Relaxed structures: Fm-3m NaBr(100) on I-4 ZnIn2Se4(100)

4 cells of NaBr(100) on 1 of ZnIn2Se4(100), with [001] along [010]; the film is strained by −2.0% and −3.1% in the plane and +1.1% along its normal. The learned potential PET-MAD placed the film on the substrate, for up to three pairs of terminations. DFT then relaxed up to 6 Å on each side of the interface, with the rest of the substrate held and the rest of the film rigid, and the same atoms of each slab alone.

The interface (28 Br, 16 In, 28 Na, 32 Se and 8 Zn atoms), relaxed in r2SCAN+rVV10:
112
Lattice="5.7044 0 0 0 11.5475 0 0 0 57.6" pbc="T T F"
Se 4.326 10.201 6.73
Se 1.536 7.035 6.779
In 0.022 8.534 8.095
Zn 2.514 6.176 8.688
In 3.219 11.057 8.778
Se 1.354 4.264 9.654
Se 4.468 1.53 9.775
Se 4.177 7.357 9.927
Se 1.326 9.952 10.025
Zn 0.011 0.024 11.311
In 2.836 2.9 11.295
In 5.69 5.774 11.298
Se 4.202 10.03 12.525
Se 1.624 7.292 12.647
Se 1.229 1.518 12.799
Se 4.354 4.256 12.92
In 2.852 0 14.149
Zn 2.852 5.774 14.149
In 0 8.661 14.149
Se 1.35 4.256 15.377
Se 4.476 1.518 15.499
Se 4.081 7.292 15.651
Se 1.502 10.03 15.772
Zn 0 0 17.001
In 2.852 2.887 17.001
In 0 5.774 17.001
Se 4.202 10.03 18.229
Se 1.624 7.292 18.351
Se 1.229 1.518 18.503
Se 4.354 4.256 18.624
In 2.852 0 19.853
Zn 2.852 5.774 19.853
In 0 8.661 19.853
Se 1.35 4.256 21.082
Se 4.476 1.518 21.203
Se 4.081 7.292 21.355
Se 1.502 10.03 21.477
Zn 0 0 22.705
In 2.852 2.887 22.705
In 0 5.774 22.705
Se 4.202 10.03 23.934
Se 1.624 7.292 24.055
Se 1.225 1.505 24.2
Se 4.35 4.274 24.326
Zn 2.842 5.813 25.562
In 0.005 8.662 25.557
In 2.856 11.536 25.556
Se 1.529 4.162 26.792
Se 4.369 1.582 26.903
Se 4.112 7.3 27.092
Se 1.503 10.017 27.205
Zn 0.326 0.376 28.128
In 5.387 5.269 28.089
In 2.841 2.753 28.755
Se 1.181 1.386 30.023
Se 4.076 4.559 30.079
Br 2.078 9.455 32.804
Br 4.87 0.796 32.941
Br 2.104 3.717 32.919
Br 4.986 6.618 32.896
Na 2.034 0.792 32.958
Na 4.975 3.678 32.971
Na 2.133 6.592 33.031
Na 4.93 9.486 33.041
Br 2.066 0.814 35.911
Na 4.918 0.825 35.909
Na 2.094 3.701 35.91
Br 4.946 3.712 35.915
Br 2.101 6.598 35.93
Na 4.954 6.59 35.904
Na 2.084 9.484 35.87
Br 4.936 9.477 35.932
Na 2.086 0.821 38.896
Br 4.938 0.821 38.896
Br 2.086 3.708 38.896
Na 4.938 3.708 38.896
Na 2.086 6.595 38.896
Br 4.938 6.595 38.896
Br 2.086 9.482 38.896
Na 4.938 9.482 38.896
Br 2.086 0.821 41.875
Na 4.938 0.821 41.875
Na 2.086 3.708 41.875
Br 4.938 3.708 41.875
Br 2.086 6.595 41.875
Na 4.938 6.595 41.875
Na 2.086 9.482 41.875
Br 4.938 9.482 41.875
Na 2.086 0.821 44.854
Br 4.938 0.821 44.854
Br 2.086 3.708 44.854
Na 4.938 3.708 44.854
Na 2.086 6.595 44.854
Br 4.938 6.595 44.854
Br 2.086 9.482 44.854
Na 4.938 9.482 44.854
Br 2.092 0.821 47.812
Br 4.944 3.708 47.812
Br 2.092 6.595 47.812
Br 4.944 9.481 47.812
Na 4.948 0.825 47.852
Na 2.095 3.712 47.852
Na 4.948 6.599 47.852
Na 2.095 9.486 47.852
Na 2.091 0.821 50.735
Na 4.944 3.708 50.735
Na 2.091 6.595 50.735
Na 4.944 9.482 50.735
Br 4.944 0.819 50.882
Br 2.092 3.706 50.882
Br 4.944 6.593 50.882
Br 2.092 9.48 50.882

The strained slab of Fm-3m NaBr(100) alone (28 Br and 28 Na atoms), relaxed in r2SCAN+rVV10:
56
Lattice="5.7044 0 0 0 11.5475 0 0 0 32" pbc="T T F"
Br 4.949 0.827 6.997
Br 2.095 3.715 7.002
Br 4.948 6.6 7
Br 2.095 9.489 6.997
Na 2.097 0.83 7.144
Na 4.947 3.717 7.147
Na 4.949 9.491 7.143
Na 2.094 6.605 7.152
Na 4.947 0.824 10.011
Na 2.09 3.715 10.012
Na 4.936 6.6 10.003
Na 2.091 9.493 10.016
Br 2.091 0.826 10.059
Br 4.942 3.711 10.06
Br 2.088 6.602 10.062
Br 4.941 9.485 10.059
Na 2.085 0.826 13.017
Br 4.937 0.826 13.017
Br 2.085 3.713 13.017
Na 4.937 3.713 13.017
Na 2.085 6.599 13.017
Br 4.937 6.599 13.017
Br 2.085 9.486 13.017
Na 4.937 9.486 13.017
Br 2.085 0.826 15.996
Na 4.937 0.826 15.996
Na 2.085 3.713 15.996
Br 4.937 3.713 15.996
Br 2.085 6.599 15.996
Na 4.937 6.599 15.996
Na 2.085 9.486 15.996
Br 4.937 9.486 15.996
Na 2.085 0.826 18.975
Br 4.937 0.826 18.975
Br 2.085 3.713 18.975
Na 4.937 3.713 18.975
Na 2.085 6.599 18.975
Br 4.937 6.599 18.975
Br 2.085 9.486 18.975
Na 4.937 9.486 18.975
Br 2.091 0.826 21.934
Br 4.943 3.712 21.934
Br 2.091 6.599 21.934
Br 4.943 9.486 21.934
Na 4.947 0.83 21.973
Na 2.094 3.717 21.973
Na 4.947 6.604 21.973
Na 2.094 9.49 21.973
Na 2.09 0.826 24.856
Na 4.943 3.713 24.856
Na 2.09 6.6 24.856
Na 4.943 9.487 24.856
Br 4.943 0.824 25.003
Br 2.091 3.711 25.003
Br 4.943 6.598 25.003
Br 2.091 9.485 25.003
